Relaxed structures from a DFT study of these cases:
- the reaction O-H* + Ru(EtCp)2 → O-Ru(EtCp)* + EtCpH (Ru(EtCp)2 = bis(ethylcyclopentadienyl)ruthenium) at a full inhibitor layer of (dimethylamino)trimethylsilane (bound by SiMe3(NMe2) + H* → SiC3H9* + C2H7N; 2.7 per nm²), less one molecule per cell, on amorphous Al2O3 with 7.2 OH per nm²
- bis(ethylcyclopentadienyl)ruthenium adsorbed on a full inhibitor layer of (dimethylamino)trimethylsilane (bound by SiMe3(NMe2) + H* → SiC3H9* + C2H7N; 2.7 per nm²), less one molecule per cell, on amorphous Al2O3 with 7.2 OH per nm²
- the reaction O-[C3H9Si]* + Ru(EtCp)2 → O-Ru(EtCp)* + [C3H9Si]EtCp (Ru(EtCp)2 = bis(ethylcyclopentadienyl)ruthenium) at a full inhibitor layer of (dimethylamino)trimethylsilane (bound by SiMe3(NMe2) + H* → SiC3H9* + C2H7N; 2.7 per nm²), less one molecule per cell, on amorphous Al2O3 with 7.2 OH per nm²
- the reaction O-H* + Ru(EtCp)2 → O-Ru(EtCp)* + EtCpH (Ru(EtCp)2 = bis(ethylcyclopentadienyl)ruthenium) at a full inhibitor layer of (dimethylamino)trimethylsilane (bound by SiMe3(NMe2) + H* → SiC3H9* + C2H7N; 2.7 per nm²) on amorphous Al2O3 with 7.2 OH per nm²
- bis(ethylcyclopentadienyl)ruthenium adsorbed on a full inhibitor layer of (dimethylamino)trimethylsilane (bound by SiMe3(NMe2) + H* → SiC3H9* + C2H7N; 2.7 per nm²) on amorphous Al2O3 with 7.2 OH per nm²
- the reaction O-[C3H9Si]* + Ru(EtCp)2 → O-Ru(EtCp)* + [C3H9Si]EtCp (Ru(EtCp)2 = bis(ethylcyclopentadienyl)ruthenium) at a full inhibitor layer of (dimethylamino)trimethylsilane (bound by SiMe3(NMe2) + H* → SiC3H9* + C2H7N; 2.7 per nm²) on amorphous Al2O3 with 7.2 OH per nm²

They can include metastable forms and reference structures, such as a clean host or a free molecule. Learned potentials proposed many of the starting structures, and made any amorphous part.

A slab (Al36C20H48O61RuSi2), relaxed in r2SCAN+rVV10 with the first 52 atoms held:
168
Lattice="10.3634 0 0 -0.0736 10.699 0 0 0 32.5" pbc="T T F"
H 0.559 4.656 6
H 9.607 0.713 6.199
H 5.632 10.403 6.731
O 0.467 5.129 6.829
O 9.748 10.666 6.761
H 9.216 6.821 7.071
O 5.081 10.394 7.52
H 5.85 3.325 7.611
H 1.074 0.032 7.696
O 8.667 6.339 7.703
O 9.895 2.857 7.856
O 7.309 9.059 7.923
O 7.394 1.112 8.008
O 5.21 2.731 8.013
O 2.407 3.369 8.13
Al 9.449 4.684 8.081
Al 1.776 5.05 8.104
O 2.843 6.349 8.106
Al 8.641 10.293 8.097
O 1.708 0.529 8.281
Al 1.059 2.227 8.485
Al 5.694 1.061 8.626
O 7.882 4.029 8.639
O 9.609 8.793 8.656
Al 8.473 2.212 8.85
Al 5.698 9.097 8.78
Al 8.071 7.672 8.858
O 3.776 9.044 9.201
Al 3.864 3.176 9.336
O 0.419 4.942 9.326
O 9.387 0.712 9.424
Al 3.141 7.388 9.432
O 4.031 1.361 9.509
O 6.329 7.542 9.528
Al 2.936 10.63 9.5
O 5.972 10.427 9.972
Al 6.879 4.149 10.114
O 0.801 2.328 10.245
O 5.134 4.168 10.174
Al 10.305 8.272 10.16
O 1.593 7.613 10.329
O 9.011 7.104 10.36
O 7.605 2.534 10.503
O 2.728 4.054 10.619
Al 0.226 0.58 10.739
O 4.096 6.629 10.674
Al 0.954 4.024 10.781
O 1.936 10.629 10.955
O 7.274 5.504 11.122
Al 5.875 6.843 11.183
O 9.971 9.604 11.252
Al 4.009 4.947 11.604
Al 5.881 10.123 11.645
Al 8.89 5.926 11.708
O 10.066 4.551 11.958
Al 8.011 1.813 12.09
Al 1.993 7.286 12.08
O 9.733 1.313 12.205
O 6.368 8.451 12.197
O 4.379 10.54 12.508
O 6.88 0.552 12.581
O 2.473 5.657 12.55
O 5.236 5.972 12.613
O 0.286 7.448 12.682
Al 2.541 10.396 12.694
O 4.499 3.593 12.796
Al 10.087 9.147 12.904
O 2.754 8.529 13.077
O 7.624 3.116 13.178
O 2.293 1.439 13.3
O 8.624 5.933 13.517
O 0.884 10.236 13.535
Al 0.365 1.221 13.727
Al 3.506 2.546 13.786
Al 6.021 3.329 13.797
Al 9.691 4.341 13.833
Al 7.069 8.511 13.877
O 8.819 8.619 13.971
Al 5.335 0.226 14.054
Al 2.255 5.398 14.276
Al 5.154 6.138 14.314
O 0.217 2.883 14.388
O 5.056 1.911 14.493
O 0.556 5.521 14.535
Al 9.966 7.052 14.455
H 1.603 3.339 14.792
O 2.569 3.719 14.762
O 6.498 7.148 14.813
O 6.597 9.983 14.795
O 9.398 0.837 14.942
O 6.048 4.714 14.906
O 3.51 6.527 14.868
Al 2.876 8.324 14.947
O 3.845 10.02 14.92
Al 7.652 5.625 15.121
O 1.023 8.037 15.205
O 8.651 4.161 15.361
Al 8.002 10.666 15.694
Al 9.21 2.51 15.784
O 8.872 6.768 15.946
H 3.871 10.086 15.892
H 0.903 8.216 16.147
O 7.572 1.623 16.269
H 8.558 7.61 16.327
H 2.226 1.451 16.516
O 3.147 8.492 16.701
H 1.255 5.149 16.885
O 8.397 9.498 16.902
H 6.972 1.906 16.961
H 3.343 2.681 17.113
H 4.102 5.168 17.164
H 3.422 7.73 17.217
O 10.059 2.482 17.28
C 2.521 2.025 17.402
H 6.47 6.47 17.37
H 0.774 0.048 17.724
C 1.226 4.82 17.926
C 4.849 5.02 17.931
C 6.12 5.672 18.014
H 1.049 9.037 17.955
H 2.903 1.301 18.129
Si 1.017 2.963 18.078
H 2.119 5.186 18.441
H 0.353 5.307 18.374
Si 9.011 9.584 18.43
C 0.482 9.884 18.354
H 9.166 7.14 18.684
H 8.495 1.234 18.948
C 4.753 4.118 19.037
H 4.745 9 19.105
C 6.802 5.162 19.163
H 7.145 0.138 19.335
H 3.919 3.47 19.26
H 2.444 7.62 19.293
C 8.705 7.949 19.26
H 0.899 10.079 19.346
C 8.233 0.26 19.368
H 7.639 7.731 19.353
H 7.784 5.456 19.494
C 5.96 4.2 19.802
Ru 4.95 6.162 19.774
C 0.823 2.592 19.901
C 4.495 8.296 19.886
C 3.278 7.556 19.977
H 0.658 1.53 20.087
H 10.332 3.139 20.312
H 9.141 7.929 20.264
H 8.531 0.263 20.421
H 1.709 2.896 20.465
H 6.749 2.415 20.62
H 1.609 5.535 20.809
C 6.312 3.354 20.984
C 5.311 7.93 20.999
C 3.328 6.728 21.144
H 6.293 8.318 21.223
H 5.393 3.077 21.507
H 8.244 4.22 21.473
C 2.213 5.872 21.656
C 4.593 6.967 21.773
H 3.343 4.047 21.887
C 7.286 4.013 21.953
H 6.884 4.96 22.316
H 1.552 6.498 22.27
C 2.674 4.676 22.477
H 4.939 6.508 22.686
H 7.48 3.365 22.808
H 1.825 4.071 22.798
H 3.216 4.99 23.372

A slab (Al36C20H48O61RuSi2), relaxed in r2SCAN+rVV10 with the first 52 atoms held:
168
Lattice="10.3634 0 0 -0.0736 10.699 0 0 0 32.5" pbc="T T F"
H 0.559 4.656 6
H 9.607 0.713 6.199
H 5.632 10.403 6.731
O 0.467 5.129 6.829
O 9.748 10.666 6.761
H 9.216 6.821 7.071
O 5.081 10.394 7.52
H 5.85 3.325 7.611
H 1.074 0.032 7.696
O 8.667 6.339 7.703
O 9.895 2.857 7.856
O 7.309 9.059 7.923
O 7.394 1.112 8.008
O 5.21 2.731 8.013
O 2.407 3.369 8.13
Al 9.449 4.684 8.081
Al 1.776 5.05 8.104
O 2.843 6.349 8.106
Al 8.641 10.293 8.097
O 1.708 0.529 8.281
Al 1.059 2.227 8.485
Al 5.694 1.061 8.626
O 7.882 4.029 8.639
O 9.609 8.793 8.656
Al 8.473 2.212 8.85
Al 5.698 9.097 8.78
Al 8.071 7.672 8.858
O 3.776 9.044 9.201
Al 3.864 3.176 9.336
O 0.419 4.942 9.326
O 9.387 0.712 9.424
Al 3.141 7.388 9.432
O 4.031 1.361 9.509
O 6.329 7.542 9.528
Al 2.936 10.63 9.5
O 5.972 10.427 9.972
Al 6.879 4.149 10.114
O 0.801 2.328 10.245
O 5.134 4.168 10.174
Al 10.305 8.272 10.16
O 1.593 7.613 10.329
O 9.011 7.104 10.36
O 7.605 2.534 10.503
O 2.728 4.054 10.619
Al 0.226 0.58 10.739
O 4.096 6.629 10.674
Al 0.954 4.024 10.781
O 1.936 10.629 10.955
O 7.274 5.504 11.122
Al 5.875 6.843 11.183
O 9.971 9.604 11.252
Al 4.009 4.947 11.604
Al 5.882 10.124 11.643
Al 8.893 5.925 11.702
O 10.063 4.547 11.956
Al 8.012 1.817 12.092
Al 1.993 7.278 12.077
O 9.732 1.31 12.214
O 6.37 8.454 12.196
O 4.384 10.544 12.506
O 6.878 0.556 12.582
O 2.469 5.65 12.554
O 5.235 5.974 12.615
O 0.284 7.438 12.671
Al 2.548 10.398 12.688
O 4.494 3.6 12.808
Al 10.098 9.14 12.901
O 2.757 8.527 13.066
O 7.618 3.124 13.177
O 2.298 1.437 13.304
O 8.62 5.931 13.508
O 0.894 10.232 13.526
Al 0.377 1.217 13.733
Al 3.507 2.546 13.796
Al 6.018 3.337 13.806
Al 9.683 4.336 13.831
Al 7.073 8.518 13.875
Al 5.359 0.23 14.049
O 8.825 8.615 13.964
Al 2.244 5.387 14.283
Al 5.142 6.151 14.317
O 0.21 2.885 14.382
Al 9.96 7.05 14.449
O 5.063 1.912 14.492
O 0.546 5.52 14.538
H 1.585 3.331 14.805
O 2.554 3.707 14.772
O 6.496 7.153 14.802
O 6.626 9.993 14.795
O 6.04 4.727 14.92
O 3.494 6.527 14.864
Al 2.866 8.329 14.929
O 3.88 10.003 14.915
O 9.46 0.827 14.988
Al 7.649 5.634 15.09
O 1.003 8.045 15.185
O 8.639 4.161 15.363
Al 8.04 10.658 15.705
Al 9.241 2.513 15.806
O 8.857 6.763 15.938
H 3.913 10.08 15.884
H 0.841 8.36 16.084
O 7.62 1.597 16.289
H 8.538 7.609 16.306
H 3.941 4.078 16.691
O 3.131 8.517 16.67
H 6.924 1.883 16.893
O 8.443 9.464 16.884
H 0.491 5.548 17.152
H 3.025 7.751 17.235
O 10.124 2.598 17.291
C 4.303 3.404 17.447
H 6.485 3.87 17.512
H 1.988 4.857 17.836
C 5.656 3.286 17.878
C 0.946 5.11 18.045
H 0.916 10.016 17.991
H 2.459 2.303 18.064
H 0.767 8.255 18.133
C 3.521 2.466 18.183
H 8.125 4.862 18.353
Si 10.283 3.622 18.546
C 0.416 9.21 18.536
Si 8.922 9.359 18.454
H 3.575 9.793 18.568
H 8.465 6.937 18.67
H 0.942 5.872 18.831
H 8.679 1.072 18.945
C 5.704 2.271 18.892
H 7.027 7.91 18.999
C 4.378 1.763 19.091
C 8.642 4.299 19.132
C 8.108 7.843 19.157
H 5.226 9.846 19.176
C 8.426 0.132 19.438
H 6.576 1.954 19.437
H 3.621 6.7 19.368
H 7.966 3.524 19.495
C 4.178 9.972 19.459
H 7.345 0.081 19.573
Ru 4.47 3.893 19.575
H 0.767 9.253 19.572
C 4.005 0.666 20.037
H 0.372 1.641 19.963
C 0.634 2.7 20.022
H 8.812 4.988 19.965
H 1.719 2.778 20.087
C 3.944 5.953 20.079
H 6.174 6.19 20.097
H 8.284 7.738 20.231
H 3.937 9.2 20.194
H 2.951 0.77 20.31
H 8.881 0.134 20.432
C 5.293 5.696 20.473
H 2.023 5.011 20.74
C 3.099 5.063 20.808
H 4.58 0.79 20.96
H 0.214 3.089 20.954
C 5.272 4.652 21.446
C 3.915 4.249 21.659
H 6.136 4.224 21.933
H 2.571 2.719 22.273
C 3.438 3.256 22.668
H 4.22 2.511 22.836
H 2.27 4.657 23.846
C 3.068 3.927 23.993
H 3.926 4.455 24.414
H 2.728 3.192 24.724

A slab (Al36C20H48O61RuSi2), relaxed in r2SCAN+rVV10 with the first 52 atoms held:
168
Lattice="10.3634 0 0 -0.0736 10.699 0 0 0 32.5" pbc="T T F"
H 0.559 4.656 6
H 9.607 0.713 6.199
H 5.632 10.403 6.731
O 0.467 5.129 6.829
O 9.748 10.666 6.761
H 9.216 6.821 7.071
O 5.081 10.394 7.52
H 5.85 3.325 7.611
H 1.074 0.032 7.696
O 8.667 6.339 7.703
O 9.895 2.857 7.856
O 7.309 9.059 7.923
O 7.394 1.112 8.008
O 5.21 2.731 8.013
O 2.407 3.369 8.13
Al 9.449 4.684 8.081
Al 1.776 5.05 8.104
O 2.843 6.349 8.106
Al 8.641 10.293 8.097
O 1.708 0.529 8.281
Al 1.059 2.227 8.485
Al 5.694 1.061 8.626
O 7.882 4.029 8.639
O 9.609 8.793 8.656
Al 8.473 2.212 8.85
Al 5.698 9.097 8.78
Al 8.071 7.672 8.858
O 3.776 9.044 9.201
Al 3.864 3.176 9.336
O 0.419 4.942 9.326
O 9.387 0.712 9.424
Al 3.141 7.388 9.432
O 4.031 1.361 9.509
O 6.329 7.542 9.528
Al 2.936 10.63 9.5
O 5.972 10.427 9.972
Al 6.879 4.149 10.114
O 0.801 2.328 10.245
O 5.134 4.168 10.174
Al 10.305 8.272 10.16
O 1.593 7.613 10.329
O 9.011 7.104 10.36
O 7.605 2.534 10.503
O 2.728 4.054 10.619
Al 0.226 0.58 10.739
O 4.096 6.629 10.674
Al 0.954 4.024 10.781
O 1.936 10.629 10.955
O 7.274 5.504 11.122
Al 5.875 6.843 11.183
O 9.971 9.604 11.252
Al 4.009 4.947 11.604
Al 5.88 10.122 11.644
Al 8.89 5.926 11.708
O 10.066 4.55 11.959
Al 8.01 1.812 12.09
Al 1.993 7.287 12.08
O 9.732 1.314 12.204
O 6.368 8.45 12.196
O 4.378 10.54 12.506
O 6.877 0.553 12.581
O 2.473 5.657 12.551
O 5.236 5.973 12.613
O 0.286 7.448 12.682
Al 2.541 10.396 12.695
O 4.498 3.594 12.796
Al 10.087 9.147 12.904
O 2.754 8.529 13.078
O 7.622 3.115 13.178
O 2.292 1.44 13.298
O 8.624 5.932 13.518
O 0.883 10.236 13.535
Al 0.363 1.221 13.726
Al 3.505 2.546 13.786
Al 6.02 3.329 13.797
Al 9.693 4.342 13.835
Al 7.068 8.51 13.877
O 8.818 8.619 13.971
Al 5.335 0.227 14.051
Al 2.256 5.398 14.277
Al 5.153 6.138 14.314
O 0.216 2.882 14.39
O 5.054 1.911 14.492
O 0.557 5.522 14.538
Al 9.966 7.053 14.456
H 1.604 3.339 14.796
O 2.569 3.719 14.763
O 6.498 7.147 14.813
O 6.594 9.981 14.793
O 9.393 0.836 14.938
O 6.047 4.714 14.905
O 3.51 6.528 14.868
Al 2.876 8.326 14.948
O 3.843 10.022 14.919
Al 7.652 5.624 15.12
O 1.022 8.038 15.205
O 8.65 4.16 15.361
Al 7.999 10.666 15.692
Al 9.205 2.507 15.782
O 8.872 6.767 15.947
H 3.872 10.093 15.89
H 0.899 8.229 16.145
O 7.564 1.622 16.263
H 8.556 7.609 16.326
H 2.204 1.425 16.499
O 3.15 8.494 16.701
H 1.25 5.127 16.891
O 8.394 9.497 16.899
H 6.968 1.905 16.958
H 3.333 2.644 17.096
H 4.102 5.094 17.166
H 3.409 7.727 17.217
O 10.048 2.469 17.281
C 2.508 1.992 17.387
H 6.452 6.425 17.37
H 0.718 10.695 17.761
C 1.23 4.793 17.931
C 4.849 4.958 17.934
C 6.111 5.625 18.016
H 1.013 8.974 17.986
H 2.888 1.262 18.107
Si 1.013 2.937 18.075
H 2.13 5.153 18.438
H 0.364 5.282 18.389
Si 8.988 9.572 18.435
C 0.467 9.835 18.383
H 9.12 7.13 18.696
H 8.497 1.231 18.942
C 4.765 4.055 19.04
H 4.735 8.948 19.135
C 6.801 5.124 19.164
H 7.131 0.152 19.321
H 3.941 3.393 19.26
H 2.433 7.566 19.299
H 7.576 7.727 19.318
C 8.646 7.941 19.258
C 8.22 0.261 19.363
H 0.877 10.012 19.381
H 7.78 5.429 19.493
C 5.971 4.153 19.805
Ru 4.939 6.101 19.781
C 0.827 2.552 19.896
C 4.483 8.235 19.905
C 3.265 7.494 19.984
H 0.649 1.49 20.071
H -0.016 3.105 20.32
H 9.049 7.918 20.275
H 8.509 0.262 20.418
H 1.722 2.837 20.456
H 6.761 2.374 20.637
H 1.603 5.451 20.789
C 6.332 3.319 20.993
C 5.291 7.86 21.021
C 3.308 6.659 21.145
H 6.27 8.249 21.255
H 8.275 4.177 21.45
H 5.417 3.054 21.53
C 2.19 5.799 21.644
C 4.568 6.892 21.783
H 3.332 3.985 21.911
C 7.319 3.987 21.942
H 1.513 6.424 22.241
H 6.929 4.944 22.292
C 2.645 4.612 22.482
H 4.908 6.429 22.697
H 7.515 3.353 22.807
H 1.795 4.001 22.788
H 3.164 4.937 23.386

A slab (Al36C6H30O61Si2), relaxed in r2SCAN+rVV10 with the first 52 atoms held:
135
Lattice="10.3634 0 0 -0.0736 10.699 0 0 0 27.5" pbc="T T F"
H 0.559 4.656 6
H 9.607 0.713 6.199
H 5.632 10.403 6.731
O 0.467 5.129 6.829
O 9.748 10.666 6.761
H 9.216 6.821 7.071
O 5.081 10.394 7.52
H 5.85 3.325 7.611
H 1.074 0.032 7.696
O 8.667 6.339 7.703
O 9.895 2.857 7.856
O 7.309 9.059 7.923
O 7.394 1.112 8.008
O 5.21 2.731 8.013
O 2.407 3.369 8.13
Al 9.449 4.684 8.081
Al 1.776 5.05 8.104
O 2.843 6.349 8.106
Al 8.641 10.293 8.097
O 1.708 0.529 8.281
Al 1.059 2.227 8.485
Al 5.694 1.061 8.626
O 7.882 4.029 8.639
O 9.609 8.793 8.656
Al 8.473 2.212 8.85
Al 5.698 9.097 8.78
Al 8.071 7.672 8.858
O 3.776 9.044 9.201
Al 3.864 3.176 9.336
O 0.419 4.942 9.326
O 9.387 0.712 9.424
Al 3.141 7.388 9.432
O 4.031 1.361 9.509
O 6.329 7.542 9.528
Al 2.936 10.63 9.5
O 5.972 10.427 9.972
Al 6.879 4.149 10.114
O 0.801 2.328 10.245
O 5.134 4.168 10.174
Al 10.305 8.272 10.16
O 1.593 7.613 10.329
O 9.011 7.104 10.36
O 7.605 2.534 10.503
O 2.728 4.054 10.619
Al 0.226 0.58 10.739
O 4.096 6.629 10.674
Al 0.954 4.024 10.781
O 1.936 10.629 10.955
O 7.274 5.504 11.122
Al 5.875 6.843 11.183
O 9.971 9.604 11.252
Al 4.009 4.947 11.604
Al 5.88 10.121 11.64
Al 8.894 5.924 11.705
O 10.07 4.547 11.962
Al 8.004 1.817 12.092
Al 1.991 7.282 12.08
O 9.727 1.319 12.2
O 6.366 8.451 12.193
O 4.378 10.542 12.492
O 6.87 0.555 12.58
O 2.476 5.657 12.562
O 5.235 5.975 12.621
O 0.28 7.437 12.674
Al 2.544 10.399 12.692
O 4.497 3.599 12.797
Al 10.094 9.14 12.904
O 2.744 8.532 13.072
O 7.607 3.119 13.179
O 2.289 1.448 13.285
O 8.626 5.922 13.513
O 0.884 10.24 13.533
Al 0.363 1.224 13.716
Al 3.503 2.549 13.781
Al 6.011 3.34 13.805
Al 9.701 4.338 13.839
Al 7.065 8.512 13.872
Al 5.343 0.235 14.034
O 8.816 8.613 13.963
Al 2.259 5.406 14.292
Al 5.141 6.154 14.325
O 0.22 2.879 14.393
O 5.052 1.914 14.49
O 0.557 5.521 14.547
Al 9.956 7.046 14.454
H 1.617 3.344 14.804
O 2.578 3.723 14.769
O 6.501 7.147 14.805
O 6.594 9.985 14.783
O 9.388 0.833 14.921
O 6.033 4.722 14.931
O 3.497 6.559 14.88
Al 2.85 8.353 14.946
O 3.839 10.033 14.89
Al 7.65 5.621 15.096
O 0.987 8.047 15.192
O 8.645 4.149 15.361
Al 8.009 10.651 15.682
Al 9.218 2.495 15.785
H 3.804 10.186 15.85
O 8.857 6.753 15.941
H 2.175 1.356 16.111
H 0.818 8.373 16.085
O 7.587 1.596 16.297
H 8.529 7.604 16.291
O 3.07 8.612 16.689
O 8.39 9.443 16.851
H 1.252 4.93 16.955
C 2.45 1.573 17.148
H 7.063 1.826 17.065
H 3.443 2.033 17.137
O 10.077 2.441 17.277
H 2.923 7.897 17.308
H 2.529 0.607 17.655
C 1.626 4.487 17.882
H 2.706 4.648 17.939
Si 1.154 2.67 17.98
H 0.744 9.603 18.234
H 0.307 7.887 18.319
Si 8.646 9.292 18.468
H 7.907 6.93 18.638
H 1.16 5.037 18.704
C 0.087 8.881 18.726
H 6.542 8.039 18.835
H 8.774 1.033 18.91
C 7.595 7.878 19.085
C 8.246 0.176 19.337
H 7.168 0.35 19.255
C 1.075 2.175 19.779
H 0.357 8.858 19.785
H 0.835 1.115 19.888
H 7.668 7.768 20.17
H 2.034 2.349 20.274
H 0.314 2.748 20.315
H 8.484 0.131 20.402

A slab (Al36C6H30O61Si2), relaxed in r2SCAN+rVV10 with the first 52 atoms held:
135
Lattice="10.3634 0 0 -0.0736 10.699 0 0 0 27.5" pbc="T T F"
H 0.559 4.656 6
H 9.607 0.713 6.199
H 5.632 10.403 6.731
O 0.467 5.129 6.829
O 9.748 10.666 6.761
H 9.216 6.821 7.071
O 5.081 10.394 7.52
H 5.85 3.325 7.611
H 1.074 0.032 7.696
O 8.667 6.339 7.703
O 9.895 2.857 7.856
O 7.309 9.059 7.923
O 7.394 1.112 8.008
O 5.21 2.731 8.013
O 2.407 3.369 8.13
Al 9.449 4.684 8.081
Al 1.776 5.05 8.104
O 2.843 6.349 8.106
Al 8.641 10.293 8.097
O 1.708 0.529 8.281
Al 1.059 2.227 8.485
Al 5.694 1.061 8.626
O 7.882 4.029 8.639
O 9.609 8.793 8.656
Al 8.473 2.212 8.85
Al 5.698 9.097 8.78
Al 8.071 7.672 8.858
O 3.776 9.044 9.201
Al 3.864 3.176 9.336
O 0.419 4.942 9.326
O 9.387 0.712 9.424
Al 3.141 7.388 9.432
O 4.031 1.361 9.509
O 6.329 7.542 9.528
Al 2.936 10.63 9.5
O 5.972 10.427 9.972
Al 6.879 4.149 10.114
O 0.801 2.328 10.245
O 5.134 4.168 10.174
Al 10.305 8.272 10.16
O 1.593 7.613 10.329
O 9.011 7.104 10.36
O 7.605 2.534 10.503
O 2.728 4.054 10.619
Al 0.226 0.58 10.739
O 4.096 6.629 10.674
Al 0.954 4.024 10.781
O 1.936 10.629 10.955
O 7.274 5.504 11.122
Al 5.875 6.843 11.183
O 9.971 9.604 11.252
Al 4.009 4.947 11.604
Al 5.88 10.122 11.641
Al 8.894 5.925 11.705
O 10.068 4.549 11.959
Al 8.006 1.818 12.092
Al 1.99 7.281 12.08
O 9.728 1.317 12.201
O 6.368 8.452 12.194
O 4.378 10.542 12.495
O 6.87 0.558 12.58
O 2.476 5.655 12.56
O 5.234 5.975 12.622
O 0.279 7.435 12.672
Al 2.544 10.396 12.691
O 4.497 3.599 12.797
Al 10.093 9.138 12.903
O 2.745 8.53 13.073
O 7.608 3.123 13.176
O 2.292 1.442 13.291
O 8.624 5.922 13.514
O 0.885 10.236 13.53
Al 0.367 1.22 13.717
Al 3.503 2.548 13.778
Al 6.012 3.34 13.805
Al 9.699 4.339 13.835
Al 7.066 8.514 13.874
Al 5.344 0.235 14.036
O 8.817 8.612 13.963
Al 2.258 5.401 14.29
Al 5.14 6.154 14.326
O 0.222 2.881 14.38
O 5.052 1.915 14.491
O 0.558 5.521 14.544
Al 9.956 7.045 14.456
H 1.603 3.337 14.796
O 2.571 3.715 14.77
O 6.5 7.148 14.806
O 6.601 9.991 14.783
O 9.399 0.833 14.928
O 6.035 4.722 14.929
O 3.494 6.555 14.881
Al 2.848 8.35 14.946
O 3.851 10.028 14.897
Al 7.651 5.62 15.098
O 0.986 8.049 15.192
O 8.649 4.147 15.362
Al 8.014 10.654 15.686
Al 9.241 2.499 15.788
O 8.857 6.752 15.942
H 3.84 10.142 15.864
H 0.808 8.392 16.078
O 7.604 1.602 16.301
H 8.529 7.602 16.296
O 3.071 8.619 16.687
H 2.95 2.332 16.851
O 8.393 9.441 16.852
H 7.037 1.843 17.034
H 1.439 5.076 17.037
O 10.142 2.45 17.249
H 2.907 7.92 17.32
C 2.572 2.055 17.838
H 2.443 0.968 17.862
C 1.217 4.797 18.07
Si 0.965 2.944 18.234
H 0.693 9.862 18.269
H 0.305 5.332 18.35
H 0.433 8.112 18.361
Si 8.642 9.318 18.473
H 3.345 2.311 18.567
H 8.095 6.903 18.629
H 2.032 5.154 18.707
C 0.108 9.079 18.759
H 8.59 1.05 18.919
H 6.647 7.895 18.853
C 7.712 7.82 19.087
H 7.012 0.271 19.183
C 8.093 0.163 19.32
H 0.366 9.087 19.821
C 0.517 2.563 20.011
H 0.455 1.487 20.187
H 7.809 7.708 20.17
H 9.915 3.001 20.278
H 8.282 0.133 20.396
H 1.266 2.968 20.696
